Relaxed crystal structures

CaTl2Pb (P4/mmm), relaxed in r2SCAN:
{"group": "P4/mmm", "cell": {"a": 4.782, "c": 5.013}, "sites": [["Ca", "1a", 0, 0, 0], ["Pb", "1c", 0.5, 0.5, 0], ["Tl", "2e", 0, 0.5, 0.5]]}

CaCdPb2 (P4/mmm), relaxed in PBEsol:
{"group": "P4/mmm", "cell": {"a": 3.968, "c": 7.016}, "sites": [["Ca", "1a", 0, 0, 0], ["Cd", "1b", 0, 0, 0.5], ["Pb", "2h", 0.5, 0.5, 0.2733]]}

CaMgPb2 (P4/mmm), relaxed in r2SCAN:
{"group": "P4/mmm", "cell": {"a": 4.949, "c": 4.476}, "sites": [["Ca", "1a", 0, 0, 0], ["Mg", "1c", 0.5, 0.5, 0], ["Pb", "2e", 0, 0.5, 0.5]]}

CaTl2Pb (P4/mmm), relaxed in PBEsol:
{"group": "P4/mmm", "cell": {"a": 4.735, "c": 4.926}, "sites": [["Ca", "1a", 0, 0, 0], ["Pb", "1c", 0.5, 0.5, 0], ["Tl", "2e", 0, 0.5, 0.5]]}

CaTl2Pb (I4/mmm), relaxed in PBEsol:
{"group": "I4/mmm", "cell": {"a": 4.742, "c": 9.914}, "sites": [["Ca", "2a", 0, 0, 0], ["Pb", "2b", 0, 0, 0.5], ["Tl", "4d", 0, 0.5, 0.25]]}

CaCdPb2 (P4/mmm), relaxed in r2SCAN:
{"group": "P4/mmm", "cell": {"a": 4.921, "c": 4.561}, "sites": [["Ca", "1a", 0, 0, 0], ["Cd", "1c", 0.5, 0.5, 0], ["Pb", "2e", 0, 0.5, 0.5]]}

CaMgSn2 (P4/mmm), relaxed in PBEsol:
{"group": "P4/mmm", "cell": {"a": 4.721, "c": 4.425}, "sites": [["Ca", "1a", 0, 0, 0], ["Mg", "1c", 0.5, 0.5, 0], ["Sn", "2e", 0, 0.5, 0.5]]}

CaMgPb2 (P4/mmm), relaxed in PBEsol:
{"group": "P4/mmm", "cell": {"a": 4.903, "c": 4.444}, "sites": [["Ca", "1a", 0, 0, 0], ["Mg", "1c", 0.5, 0.5, 0], ["Pb", "2e", 0, 0.5, 0.5]]}

CaIn2Pb (P4/mmm), relaxed in r2SCAN:
{"group": "P4/mmm", "cell": {"a": 4.66, "c": 4.988}, "sites": [["Ca", "1a", 0, 0, 0], ["Pb", "1c", 0.5, 0.5, 0], ["In", "2e", 0, 0.5, 0.5]]}
